Relaxed surfaces of LiAl3 (R-3m)

Miller indices refer to the conventional cell with roughly a = 2.9 Å, c = 27.4 Å. A slab's termination, or an adsorbate's site, needn't be the most stable one. Unless it was free, the lattice is the bulk crystal's, which may come from another functional.

A (10-14) slab (21 Al and 7 Li atoms), relaxed in r2SCAN:
28
Lattice="2.8597 0 0 0 9.7477 0 0 0 28.0499" pbc="T T F"
Li 1.43 8.895 6.786
Al 0 1.661 7.052
Al 1.43 4.026 7.082
Al 0 6.436 7.091
Li 0 0.005 9.284
Al 1.43 2.48 9.384
Al 0 4.907 9.399
Al 1.43 7.33 9.382
Li 1.43 0.844 11.692
Al 0 3.302 11.698
Al 1.43 5.733 11.688
Al 0 8.144 11.669
Li 0 1.678 14.025
Al 1.43 4.128 14.027
Al 0 6.552 14.025
Al 1.43 8.976 14.023
Al 0 0.053 16.352
Li 1.43 2.512 16.358
Al 0 4.959 16.381
Al 1.43 7.371 16.362
Al 1.43 0.876 18.665
Al 1.43 5.774 18.667
Al 0 8.197 18.651
Li 0 3.35 18.766
Al 0 1.695 20.998
Al 0 6.668 20.959
Al 1.43 9.077 20.967
Li 1.43 4.209 21.264

A (0001) slab (6 Al and 2 Li atoms), relaxed in r2SCAN with the first 4 atoms held:
8
Lattice="2.8597 0 0 -1.4299 2.4766 0 0 0 30.0969" pbc="T T F"
Al 1.43 0.826 11.616
Al 0 0 13.895
Li 0 1.651 16.201
Al 1.43 0.826 18.507
Li 0 0 7.134
Al 0 1.651 9.347
Al 0 0 20.757
Al 0 1.651 23.02

A (10-11) slab (36 Al and 12 Li atoms), relaxed in r2SCAN:
48
Lattice="2.8597 0 0 0 18.4169 0 0 0 28.8598" pbc="T T F"
Al 0 13.815 7.073
Li 1.43 9.522 7.733
Al 1.43 16.117 7.717
Li 0 0.13 7.962
Al 0 7.132 7.986
Al 0 11.731 8.834
Al 1.43 2.459 8.917
Al 0 4.768 9.405
Al 1.43 14.011 9.541
Al 0 16.308 10.175
Al 1.43 7.031 10.311
Li 0 9.441 10.467
Li 1.43 0.266 10.636
Al 1.43 11.819 11.317
Al 0 2.613 11.38
Al 1.43 4.918 11.962
Al 0 14.169 11.98
Al 1.43 16.508 12.584
Al 0 7.28 12.657
Li 1.43 9.656 13.131
Li 0 0.453 13.181
Al 1.43 2.81 13.825
Al 0 12.02 13.789
Al 0 5.156 14.43
Al 1.43 14.371 14.43
Al 0 16.717 15.035
Al 1.43 7.507 15.071
Li 1.43 0.657 15.678
Li 0 9.871 15.729
Al 1.43 12.247 16.202
Al 0 3.019 16.276
Al 1.43 5.358 16.88
Al 0 14.61 16.897
Al 0 7.708 17.543
Al 1.43 16.914 17.48
Li 0 0.844 18.223
Li 1.43 10.086 18.393
Al 0 12.496 18.549
Al 1.43 3.219 18.684
Al 0 5.516 19.319
Al 1.43 14.759 19.454
Al 0 17.068 19.943
Al 1.43 7.796 20.026
Li 1.43 0.98 20.898
Al 1.43 12.395 20.874
Al 0 3.41 21.143
Li 0 10.005 21.127
Al 1.43 5.712 21.787

A (10-17) slab (42 Al and 14 Li atoms), relaxed in r2SCAN:
56
Lattice="2.8597 0 0 0 21.6802 0 0 0 28.7275" pbc="T T F"
Li 0 21.395 6.911
Al 1.43 19.201 7.61
Al 0 8.389 7.685
Al 0 16.892 8.141
Al 1.43 6.038 8.183
Al 1.43 14.595 8.618
Al 0 3.734 8.659
Li 0 12.126 8.841
Li 1.43 1.337 9.029
Al 0 20.65 9.633
Al 1.43 9.78 9.678
Al 0 7.399 10.245
Al 1.43 18.277 10.208
Al 0 15.908 10.722
Al 1.43 5.037 10.77
Li 1.43 13.462 11.138
Li 0 2.621 11.218
Al 1.43 0.238 11.722
Al 0 11.096 11.703
Al 0 19.577 12.248
Al 1.43 8.752 12.275
Al 0 6.373 12.837
Al 1.43 17.213 12.796
Li 1.43 3.948 13.341
Li 0 14.793 13.295
Al 0 1.567 13.838
Al 1.43 12.404 13.799
Al 0 10.041 14.364
Al 1.43 20.881 14.364
Al 1.43 7.678 14.928
Al 0 18.515 14.89
Li 0 5.289 15.432
Li 1.43 16.134 15.387
Al 1.43 2.869 15.932
Al 0 13.709 15.89
Al 0 0.505 16.48
Al 1.43 11.33 16.453
Al 0 8.986 17.025
Al 1.43 19.843 17.006
Li 0 17.461 17.509
Li 1.43 6.62 17.59
Al 0 4.174 18.006
Al 1.43 15.045 17.958
Al 1.43 1.804 18.519
Al 0 12.682 18.483
Al 1.43 10.302 19.05
Al 0 21.112 19.094
Li 1.43 18.745 19.699
Li 0 7.956 19.886
Al 1.43 5.487 20.109
Al 0 16.348 20.069
Al 1.43 14.043 20.544
Al 0 3.19 20.587
Al 0 11.693 21.042
Al 1.43 0.881 21.118
Li 0 20.367 21.817
